Relaxed structures from a DFT study of interstitial Ge in SiGe (F-43m)

They can include metastable forms and reference structures, such as a clean host or a free molecule. Learned potentials proposed many of the starting structures, and made any amorphous part.

A periodic cell (Ge109Si108), relaxed in HSE06:
217
Lattice="-0.0001 0 -16.6403 16.6402 0 0.0001 0 -16.6402 0" pbc="T T T"
Ge 11.087 -16.633 -16.635
Ge 13.848 -13.854 -16.631
Ge 11.088 -11.09 -16.638
Ge 2.78 -8.325 -16.634
Ge 13.846 -2.747 -16.604
Ge 16.532 -16.525 -16.533
Ge 2.931 -2.893 -16.521
Si 6.938 -15.246 -15.253
Si 4.159 -12.477 -15.254
Si 9.698 -12.47 -15.252
Si 15.25 -12.477 -15.25
Si 1.386 -9.708 -15.252
Si 6.929 -9.705 -15.256
Si 12.476 -9.707 -15.251
Si 4.162 -6.924 -15.257
Si 9.704 -6.935 -15.253
Si 6.934 -4.167 -15.261
Si 9.704 -1.386 -15.251
Si 1.39 -15.223 -15.227
Si 12.46 -15.241 -15.24
Si 15.248 -6.945 -15.249
Si 1.345 -4.171 -15.222
Si 12.465 -4.16 -15.243
Si 4.196 -1.34 -15.224
Si 15.159 -1.315 -15.159
Ge 2.76 -16.633 -13.852
Ge 5.545 -13.864 -13.869
Ge 11.078 -13.854 -13.862
Ge 2.77 -11.095 -13.865
Ge 8.313 -11.087 -13.866
Ge 13.863 -11.092 -13.863
Ge -0.001 -8.325 -13.861
Ge 5.541 -8.317 -13.873
Ge 11.092 -8.318 -13.865
Ge 8.317 -5.548 -13.867
Ge 13.865 -5.545 -13.866
Ge 5.555 -2.782 -13.861
Ge 11.082 -2.772 -13.856
Ge 8.318 0.001 -13.866
Ge 13.783 -16.61 -13.783
Ge 16.631 -13.854 -13.848
Ge 2.765 -5.561 -13.849
Ge 16.603 -2.747 -13.846
Si 4.16 -15.248 -12.478
Si 9.7 -15.25 -12.477
Si 15.24 -15.241 -12.46
Si 1.382 -12.472 -12.471
Si 6.93 -12.476 -12.481
Si 12.476 -12.477 -12.476
Si 4.158 -9.705 -12.485
Si 9.704 -9.705 -12.48
Si 15.25 -9.707 -12.476
Si 1.385 -6.948 -12.466
Si 6.93 -6.936 -12.485
Si 12.479 -6.933 -12.48
Si 4.157 -4.165 -12.479
Si 9.701 -4.165 -12.477
Si 15.243 -4.16 -12.465
Si 1.378 -1.388 -12.466
Si 6.937 -1.388 -12.477
Si 12.435 -1.389 -12.436
Ge 11.071 -16.633 -11.071
Ge 16.634 -16.633 -11.087
Ge 2.772 -13.862 -11.093
Ge 8.316 -13.861 -11.095
Ge 13.862 -13.854 -11.078
Ge 5.546 -11.087 -11.098
Ge 11.091 -11.089 -11.091
Ge 16.637 -11.09 -11.089
Ge 2.773 -8.33 -11.087
Ge 8.319 -8.318 -11.095
Ge 13.865 -8.318 -11.092
Ge 16.638 -5.55 -11.091
Ge 5.549 -5.549 -11.097
Ge 11.093 -5.547 -11.093
Ge 2.774 -2.776 -11.091
Ge 8.322 -2.775 -11.092
Ge 13.855 -2.772 -11.082
Ge 5.547 0.001 -11.096
Si 6.934 -15.251 -9.711
Si 1.387 -15.248 -9.707
Si 12.477 -15.25 -9.7
Si 4.162 -12.474 -9.713
Si 9.706 -12.478 -9.706
Si 15.251 -12.47 -9.699
Si 1.387 -9.714 -9.706
Si 6.934 -9.705 -9.709
Si 12.479 -9.705 -9.705
Si 4.162 -6.936 -9.711
Si 9.707 -6.934 -9.707
Si 15.253 -6.935 -9.704
Si 1.387 -4.164 -9.708
Si 6.938 -4.165 -9.713
Si 12.477 -4.165 -9.702
Si 4.163 -1.387 -9.71
Si 9.704 -1.388 -9.704
Si 15.251 -1.386 -9.704
Ge 2.779 -16.634 -8.326
Ge 8.335 -16.634 -8.335
Ge 0.001 -13.86 -8.322
Ge 5.549 -13.857 -8.331
Ge 11.094 -13.861 -8.316
Ge 2.775 -11.096 -8.322
Ge 8.321 -11.09 -8.322
Ge 13.866 -11.087 -8.314
Ge 0 -8.331 -8.329
Ge 5.548 -8.32 -8.322
Ge 11.095 -8.318 -8.319
Ge 2.776 -5.553 -8.326
Ge 8.321 -5.548 -8.321
Ge 13.867 -5.548 -8.318
Ge -0.001 -2.776 -8.323
Ge 5.559 -2.774 -8.333
Ge 11.092 -2.775 -8.322
Ge 13.866 0.001 -8.318
Si 1.39 -6.952 -6.953
Si 4.172 -4.162 -6.952
Si 6.969 -1.39 -6.969
Si 9.71 -15.251 -6.934
Si 4.172 -15.246 -6.947
Si 15.253 -15.246 -6.939
Si 1.391 -12.48 -6.935
Si 6.937 -12.48 -6.937
Si 12.481 -12.476 -6.931
Si 4.164 -9.712 -6.938
Si 9.709 -9.705 -6.934
Si 15.256 -9.705 -6.93
Si 6.935 -6.934 -6.935
Si 12.484 -6.936 -6.931
Si 9.713 -4.165 -6.938
Si 15.261 -4.167 -6.934
Si 1.395 -1.39 -6.948
Si 12.477 -1.388 -6.937
Ge 0.013 -16.631 -5.567
Ge 5.614 -16.622 -5.614
Ge 2.779 -13.867 -5.553
Ge 2.775 -8.329 -5.556
Ge 0.017 -5.564 -5.57
Ge 2.813 -2.751 -5.572
Ge 8.332 -2.774 -5.559
Ge 13.861 -2.781 -5.555
Ge 8.331 -13.857 -5.549
Ge 13.868 -13.865 -5.545
Ge 0.003 -11.095 -5.548
Ge 5.549 -11.097 -5.55
Ge 11.098 -11.087 -5.546
Ge 8.322 -8.32 -5.549
Ge 13.873 -8.317 -5.541
Ge 5.549 -5.546 -5.549
Ge 11.096 -5.549 -5.549
Ge 11.095 0.001 -5.547
Si 1.382 -15.244 -4.17
Si 6.947 -15.246 -4.172
Si 12.477 -15.248 -4.16
Si 4.161 -12.481 -4.161
Si 9.713 -12.474 -4.162
Si 15.254 -12.477 -4.16
Si 1.387 -9.709 -4.163
Si 6.938 -9.712 -4.164
Si 12.484 -9.705 -4.159
Si 4.168 -6.951 -4.169
Si 9.711 -6.936 -4.163
Si 15.257 -6.924 -4.162
Si 1.448 -4.179 -4.201
Si 6.952 -4.162 -4.173
Si 12.478 -4.165 -4.157
Si 9.709 -1.387 -4.163
Si 4.234 -1.331 -4.234
Si 15.224 -1.34 -4.196
Ge 16.52 -2.893 -2.931
Ge 2.841 -16.587 -2.841
Ge 8.326 -16.634 -2.779
Ge 13.852 -16.633 -2.76
Ge 0 -13.864 -2.773
Ge 5.553 -13.867 -2.78
Ge 11.092 -13.862 -2.772
Ge 2.774 -11.094 -2.774
Ge 8.321 -11.096 -2.775
Ge 13.865 -11.095 -2.77
Ge 5.555 -8.329 -2.775
Ge 11.087 -8.33 -2.774
Ge 16.634 -8.325 -2.78
Ge 2.776 -5.581 -2.776
Ge 8.325 -5.553 -2.776
Ge 13.848 -5.561 -2.766
Ge 5.572 -2.751 -2.813
Ge 11.091 -2.776 -2.774
Si 2.256 -2.182 -2.256
Si 4.17 -15.244 -1.382
Si 9.706 -15.248 -1.387
Si 15.226 -15.223 -1.391
Si 1.386 -12.479 -1.386
Si 6.935 -12.48 -1.391
Si 12.47 -12.472 -1.382
Si 4.162 -9.709 -1.388
Si 9.706 -9.714 -1.388
Si 15.251 -9.708 -1.386
Si 1.387 -6.958 -1.387
Si 6.952 -6.952 -1.39
Si 12.466 -6.948 -1.385
Si 4.201 -4.179 -1.448
Si 9.707 -4.164 -1.387
Si 6.948 -1.39 -1.395
Si 12.466 -1.388 -1.379
Si 15.221 -4.171 -1.345
Ge 0.491 -2.168 -0.491
Ge 5.567 -16.631 -0.013
Ge 2.773 -13.864 0
Ge 8.322 -13.86 -0.001
Ge -0.001 -11.093 0.001
Ge 5.548 -11.095 -0.003
Ge 8.329 -8.331 0
Ge 13.861 -8.325 0
Ge 0.001 -5.572 -0.001
Ge 5.569 -5.564 -0.017
Ge 11.09 -5.55 0.002
Ge 8.323 -2.776 0

A periodic cell (Ge109Si108, charge +1, net moment 1 μB), relaxed in HSE06:
217
Lattice="-0.0001 0 -16.6403 16.6402 0 0.0001 0 -16.6402 0" pbc="T T T"
Ge 13.792 -13.788 -16.569
Ge 11.079 -11.078 -16.635
Ge 16.634 -11.08 -16.636
Ge 2.776 -8.323 -16.638
Ge 8.323 -8.325 -16.636
Ge 0 -5.563 -16.637
Ge 5.573 -5.572 -16.632
Ge 5.562 -0.003 -16.637
Ge 11.081 0.001 -16.635
Ge 16.615 -16.604 -16.549
Ge 2.912 -2.904 -16.502
Si 4.162 -12.475 -15.251
Si 9.704 -12.478 -15.251
Si 6.934 -9.708 -15.252
Si 12.477 -9.703 -15.25
Si 9.706 -6.936 -15.251
Si 12.472 -4.167 -15.252
Si 12.455 -15.26 -15.232
Si 1.409 -15.225 -15.225
Si 6.938 -15.25 -15.248
Si 15.258 -12.453 -15.228
Si 1.388 -9.703 -15.249
Si 4.164 -6.941 -15.25
Si 15.25 -6.94 -15.247
Si 1.377 -4.205 -15.213
Si 6.942 -4.164 -15.25
Si 4.206 -1.375 -15.208
Si 9.702 -1.388 -15.248
Si 15.219 -1.422 -15.233
Ge 5.546 -13.865 -13.867
Ge 11.081 -13.862 -13.853
Ge 16.635 -13.857 -13.85
Ge 2.774 -11.092 -13.866
Ge 8.319 -11.093 -13.865
Ge 13.86 -11.078 -13.851
Ge -0.001 -8.322 -13.862
Ge 5.55 -8.324 -13.864
Ge 11.092 -8.318 -13.864
Ge 8.324 -5.55 -13.862
Ge 13.864 -5.549 -13.867
Ge 0.002 -2.781 -13.855
Ge 11.091 -2.776 -13.866
Ge 2.777 -0.003 -13.851
Ge 8.32 0 -13.862
Ge 13.857 0 -13.855
Ge 2.782 -5.572 -13.841
Ge 5.575 -2.782 -13.838
Si 9.7 -15.254 -12.475
Si 15.251 -15.255 -12.476
Si 4.166 -15.25 -12.476
Si 1.389 -12.473 -12.475
Si 6.933 -12.479 -12.481
Si 12.478 -12.478 -12.476
Si 4.162 -9.708 -12.479
Si 9.706 -9.706 -12.48
Si 15.251 -9.697 -12.471
Si 1.385 -6.947 -12.467
Si 6.935 -6.935 -12.479
Si 12.478 -6.933 -12.478
Si 4.164 -4.164 -12.472
Si 9.708 -4.162 -12.476
Si 15.249 -4.167 -12.476
Si 1.385 -1.389 -12.473
Si 6.951 -1.387 -12.462
Si 12.472 -1.391 -12.475
Ge 2.775 -13.864 -11.094
Ge 8.319 -13.864 -11.095
Ge 13.863 -13.867 -11.093
Ge -0.002 -11.089 -11.095
Ge 5.548 -11.093 -11.095
Ge 11.091 -11.09 -11.092
Ge 2.777 -8.325 -11.091
Ge 8.321 -8.32 -11.093
Ge 13.865 -8.313 -11.088
Ge -0.001 -5.551 -11.094
Ge 5.551 -5.55 -11.09
Ge 11.094 -5.546 -11.091
Ge 2.774 -2.777 -11.091
Ge 8.332 -2.776 -11.082
Ge 13.864 -2.775 -11.093
Ge 5.551 0 -11.094
Ge 11.088 -0.001 -11.093
Ge 16.638 -0.001 -11.091
Si 1.387 -15.252 -9.712
Si 6.939 -15.254 -9.713
Si 12.473 -15.253 -9.712
Si 4.162 -12.478 -9.709
Si 9.704 -12.478 -9.71
Si 15.25 -12.475 -9.714
Si 1.385 -9.704 -9.715
Si 6.934 -9.706 -9.708
Si 12.477 -9.703 -9.708
Si 4.162 -6.936 -9.708
Si 9.707 -6.933 -9.707
Si 15.25 -6.927 -9.704
Si 1.386 -4.166 -9.711
Si 6.937 -4.162 -9.705
Si 12.479 -4.16 -9.704
Si 4.165 -1.388 -9.712
Si 9.714 -1.388 -9.7
Si 15.25 -1.388 -9.708
Ge -0.001 -13.86 -8.333
Ge 5.56 -13.862 -8.332
Ge 11.087 -13.866 -8.326
Ge 2.779 -11.078 -8.334
Ge 8.321 -11.09 -8.322
Ge 13.863 -11.093 -8.325
Ge 5.55 -8.318 -8.321
Ge 11.093 -8.317 -8.32
Ge 16.638 -8.321 -8.332
Ge 2.773 -5.552 -8.326
Ge 8.323 -5.546 -8.319
Ge 13.866 -5.541 -8.316
Ge 5.547 -2.776 -8.323
Ge 11.1 -2.773 -8.314
Ge 16.633 -2.784 -8.329
Ge 2.778 0.001 -8.332
Ge 8.32 -0.001 -8.326
Ge 13.853 -0.005 -8.329
Si 4.182 -15.26 -6.958
Si 15.236 -15.241 -6.964
Si 1.378 -12.452 -6.962
Si 1.394 -1.399 -6.963
Si 9.702 -15.253 -6.941
Si 6.938 -12.478 -6.936
Si 12.47 -12.477 -6.943
Si 4.163 -9.703 -6.936
Si 9.706 -9.703 -6.936
Si 15.247 -9.699 -6.947
Si 1.387 -6.945 -6.948
Si 6.936 -6.933 -6.935
Si 12.478 -6.93 -6.935
Si 4.162 -4.167 -6.941
Si 9.709 -4.16 -6.934
Si 15.246 -4.153 -6.927
Si 6.938 -1.391 -6.941
Si 12.487 -1.393 -6.926
Ge 0.005 -16.629 -5.609
Ge 8.32 -13.867 -5.551
Ge 13.851 -13.869 -5.562
Ge 2.845 -13.788 -5.621
Ge 0 -11.074 -5.563
Ge 5.563 -11.078 -5.553
Ge 11.088 -11.093 -5.551
Ge 2.774 -8.319 -5.552
Ge 13.861 -8.321 -5.552
Ge 16.632 -5.568 -5.57
Ge 2.762 -2.788 -5.563
Ge 5.558 0 -5.556
Ge 11.084 -0.005 -5.56
Ge 8.326 -8.313 -5.549
Ge 5.547 -5.549 -5.549
Ge 11.098 -5.541 -5.547
Ge 8.32 -2.775 -5.549
Ge 13.89 -2.749 -5.524
Si 1.428 -15.178 -4.281
Si 6.938 -15.255 -4.163
Si 12.45 -15.241 -4.177
Si 4.186 -12.453 -4.156
Si 9.7 -12.475 -4.163
Si 15.213 -12.44 -4.2
Si 1.385 -9.701 -4.165
Si 6.943 -9.697 -4.162
Si 12.467 -9.699 -4.167
Si 4.166 -6.94 -4.163
Si 9.709 -6.927 -4.163
Si 15.248 -6.939 -4.165
Si 1.395 -4.207 -4.19
Si 6.937 -4.167 -4.165
Si 12.486 -4.153 -4.167
Si 4.18 -1.422 -4.195
Si 9.705 -1.388 -4.164
Si 15.298 -1.334 -4.116
Ge 2.864 -16.604 -2.799
Ge 13.804 -16.629 -2.769
Ge 5.563 -13.858 -2.779
Ge 11.08 -13.86 -2.774
Ge 16.629 -13.778 -2.784
Ge 2.778 -11.08 -2.78
Ge 8.319 -11.089 -2.775
Ge 13.851 -11.074 -2.774
Ge 5.551 -8.322 -2.775
Ge 11.081 -8.321 -2.776
Ge 16.637 -8.32 -2.777
Ge 2.777 -5.563 -2.773
Ge 8.32 -5.551 -2.774
Ge 13.843 -5.568 -2.782
Ge 16.612 -2.882 -2.802
Ge 5.559 -2.781 -2.771
Ge 11.085 -2.784 -2.78
Ge 8.323 -0.001 -2.776
Si 0.317 -16.386 -2.456
Si 9.702 -15.252 -1.386
Si 4.189 -15.225 -1.364
Si 1.4 -12.453 -1.373
Si 6.939 -12.473 -1.384
Si 12.451 -12.452 -1.395
Si 4.165 -9.704 -1.385
Si 9.699 -9.704 -1.388
Si 15.249 -9.701 -1.388
Si 1.387 -6.943 -1.386
Si 6.946 -6.947 -1.389
Si 12.466 -6.945 -1.387
Si 4.201 -4.205 -1.397
Si 9.703 -4.166 -1.388
Si 15.223 -4.207 -1.378
Si 6.941 -1.389 -1.388
Si 12.451 -1.399 -1.38
Si 15.132 -15.178 -1.346
Ge 1.465 -1.589 -1.308
Ge 2.772 -13.859 -0.001
Ge 8.32 -13.864 0.002
Ge 5.548 -11.092 0.001
Ge 13.862 -8.319 0.001
Ge 11.088 -5.552 0
Ge 8.323 -2.777 0.001
Ge 13.851 -2.788 -0.011

A periodic cell (Ge109Si108, charge +2), relaxed in HSE06:
217
Lattice="-0.0001 0 -16.6403 16.6402 0 0.0001 0 -16.6402 0" pbc="T T T"
Ge 13.851 -13.859 -16.636
Ge 16.632 -11.078 -16.636
Ge 5.555 -5.562 -16.636
Ge 8.335 -2.781 -16.636
Si 12.473 -15.252 -15.252
Si 15.228 -12.455 -15.262
Si 1.385 -9.7 -15.252
Si 12.474 -9.701 -15.253
Si 4.161 -6.941 -15.252
Si 9.712 -6.939 -15.253
Si 6.959 -4.185 -15.262
Si 9.714 -1.388 -15.252
Si 1.311 -15.179 -15.179
Si 6.964 -15.228 -15.228
Si 9.712 -12.473 -15.249
Si 4.186 -12.449 -15.228
Si 6.94 -9.701 -15.25
Si 15.246 -6.939 -15.249
Si 1.36 -4.191 -15.228
Si 12.474 -4.167 -15.249
Si 4.235 -1.462 -15.179
Si 15.222 -1.413 -15.228
Ge 13.851 -16.636 -13.859
Ge 5.558 -13.856 -13.856
Ge 11.093 -13.864 -13.864
Ge 2.769 -11.078 -13.859
Ge 8.324 -11.089 -13.865
Ge 13.853 -11.08 -13.859
Ge 5.55 -8.321 -13.864
Ge 11.093 -8.32 -13.864
Ge 16.637 -8.319 -13.864
Ge 2.777 -5.562 -13.859
Ge 8.333 -5.56 -13.859
Ge 13.862 -5.551 -13.865
Ge 11.094 -2.777 -13.864
Ge 16.629 -2.785 -13.856
Ge 8.335 -0.004 -13.859
Ge 16.565 -13.792 -13.792
Ge 5.621 -2.848 -13.792
Ge 2.773 0 -13.78
Si 15.228 -15.262 -12.455
Si 9.712 -15.249 -12.473
Si 1.395 -12.455 -12.455
Si 6.944 -12.47 -12.47
Si 12.476 -12.477 -12.477
Si 4.164 -9.701 -12.473
Si 9.708 -9.705 -12.477
Si 15.25 -9.703 -12.477
Si 1.382 -6.939 -12.473
Si 6.936 -6.938 -12.477
Si 12.478 -6.935 -12.477
Si 4.152 -4.185 -12.455
Si 9.711 -4.163 -12.477
Si 15.243 -4.17 -12.47
Si 6.959 -1.379 -12.455
Si 12.474 -1.391 -12.473
Si 4.186 -15.228 -12.449
Si 1.361 -1.413 -12.449
Ge 16.632 -16.636 -11.078
Ge 2.769 -13.859 -11.078
Ge 8.324 -13.865 -11.089
Ge 13.853 -13.859 -11.08
Ge 5.548 -11.089 -11.09
Ge 11.092 -11.091 -11.091
Ge 16.632 -11.08 -11.08
Ge 2.773 -8.32 -11.089
Ge 8.322 -8.321 -11.091
Ge 13.864 -8.319 -11.091
Ge 5.554 -5.56 -11.08
Ge 16.638 -5.551 -11.089
Ge 11.094 -5.549 -11.091
Ge 2.777 -2.781 -11.078
Ge 8.333 -2.781 -11.08
Ge 13.862 -2.775 -11.09
Ge 5.555 -0.004 -11.078
Ge 11.093 0 -11.089
Si 1.385 -15.252 -9.7
Si 12.474 -15.253 -9.701
Si 6.94 -15.249 -9.701
Si 4.164 -12.473 -9.701
Si 9.708 -12.477 -9.705
Si 15.25 -12.477 -9.703
Si 1.386 -9.701 -9.701
Si 6.936 -9.705 -9.705
Si 12.479 -9.706 -9.706
Si 4.16 -6.939 -9.701
Si 9.708 -6.934 -9.706
Si 15.25 -6.935 -9.705
Si 1.382 -4.167 -9.701
Si 6.936 -4.163 -9.703
Si 12.478 -4.163 -9.705
Si 4.161 -1.388 -9.7
Si 9.712 -1.387 -9.701
Si 15.246 -1.391 -9.701
Ge 5.55 -13.864 -8.321
Ge 11.093 -13.863 -8.32
Ge 16.637 -13.864 -8.32
Ge 2.773 -11.089 -8.32
Ge 8.323 -11.091 -8.321
Ge 13.864 -11.091 -8.319
Ge 5.55 -8.32 -8.32
Ge 11.093 -8.32 -8.32
Ge 16.637 -8.32 -8.32
Ge 2.773 -5.551 -8.32
Ge 8.322 -5.549 -8.319
Ge 13.864 -5.549 -8.321
Ge 5.55 -2.777 -8.32
Ge 11.093 -2.777 -8.32
Ge 16.637 -2.777 -8.321
Ge 2.773 0 -8.32
Ge 8.325 0 -8.32
Ge 13.862 0 -8.32
Si 4.161 -15.252 -6.941
Si 9.712 -15.253 -6.939
Si 15.246 -15.249 -6.939
Si 1.382 -12.473 -6.939
Si 6.936 -12.477 -6.938
Si 12.478 -12.477 -6.935
Si 4.16 -9.701 -6.939
Si 9.708 -9.706 -6.935
Si 15.25 -9.705 -6.935
Si 1.386 -6.939 -6.939
Si 6.936 -6.935 -6.935
Si 12.479 -6.934 -6.935
Si 4.164 -4.167 -6.939
Si 9.708 -4.163 -6.935
Si 15.25 -4.163 -6.938
Si 1.385 -1.388 -6.941
Si 6.94 -1.391 -6.939
Si 12.474 -1.387 -6.939
Ge 5.555 -16.636 -5.562
Ge 2.777 -13.859 -5.562
Ge 8.333 -13.859 -5.56
Ge 13.862 -13.865 -5.551
Ge 5.554 -11.08 -5.561
Ge 16.638 -11.089 -5.551
Ge 2.773 -8.32 -5.552
Ge 5.548 -5.551 -5.551
Ge 16.632 -5.56 -5.56
Ge 2.769 -2.781 -5.562
Ge 8.324 -2.775 -5.551
Ge 13.853 -2.781 -5.561
Ge 11.093 0 -5.552
Ge 16.632 -0.004 -5.562
Ge 11.094 -11.091 -5.549
Ge 8.323 -8.319 -5.55
Ge 13.864 -8.321 -5.549
Ge 11.092 -5.549 -5.55
Si 6.959 -15.262 -4.186
Si 1.36 -15.227 -4.191
Si 12.474 -15.249 -4.167
Si 4.152 -12.455 -4.186
Si 9.711 -12.477 -4.163
Si 15.243 -12.47 -4.171
Si 1.382 -9.701 -4.167
Si 6.936 -9.703 -4.163
Si 12.478 -9.705 -4.163
Si 4.164 -6.939 -4.167
Si 9.709 -6.935 -4.163
Si 15.25 -6.937 -4.163
Si 1.395 -4.185 -4.186
Si 6.944 -4.17 -4.17
Si 12.476 -4.163 -4.163
Si 4.186 -1.413 -4.191
Si 9.712 -1.391 -4.167
Si 15.228 -1.379 -4.186
Ge 2.773 0 -2.861
Ge 8.335 -16.636 -2.782
Ge 11.094 -13.864 -2.777
Ge 16.629 -13.855 -2.785
Ge 5.621 -13.792 -2.848
Ge 2.777 -11.078 -2.782
Ge 8.333 -11.08 -2.781
Ge 13.862 -11.089 -2.775
Ge 5.55 -8.319 -2.777
Ge 11.093 -8.32 -2.777
Ge 16.637 -8.321 -2.777
Ge 2.769 -5.562 -2.782
Ge 8.324 -5.551 -2.775
Ge 13.853 -5.56 -2.781
Ge 5.558 -2.785 -2.785
Ge 11.093 -2.777 -2.777
Ge 16.565 -2.848 -2.848
Ge 13.851 -0.004 -2.782
Si 4.235 -15.178 -1.462
Si 1.311 -1.462 -1.462
Si 9.714 -15.252 -1.388
Si 15.222 -15.228 -1.413
Si 6.959 -12.455 -1.379
Si 12.474 -12.473 -1.391
Si 1.36 -12.449 -1.413
Si 4.161 -9.7 -1.388
Si 9.712 -9.701 -1.387
Si 15.246 -9.701 -1.391
Si 1.385 -6.941 -1.388
Si 6.94 -6.939 -1.391
Si 12.474 -6.939 -1.387
Si 4.186 -4.191 -1.413
Si 9.712 -4.167 -1.391
Si 15.228 -4.185 -1.379
Si 6.964 -1.413 -1.413
Si 12.473 -1.388 -1.388
Ge 8.335 -13.859 -0.004
Ge 2.773 -13.779 0
Ge 5.555 -11.078 -0.004
Ge 11.093 -11.089 0
Ge 2.773 -8.32 0
Ge 8.325 -8.32 0
Ge 13.862 -8.32 0
Ge 11.093 -5.551 0
Ge 16.632 -5.562 -0.004
Ge 2.773 -2.861 0
Ge 13.851 -2.781 -0.004
Ge 2.773 0 -0.001
Ge 5.634 0 0
Ge 11.093 0 0
Ge 16.553 0 0
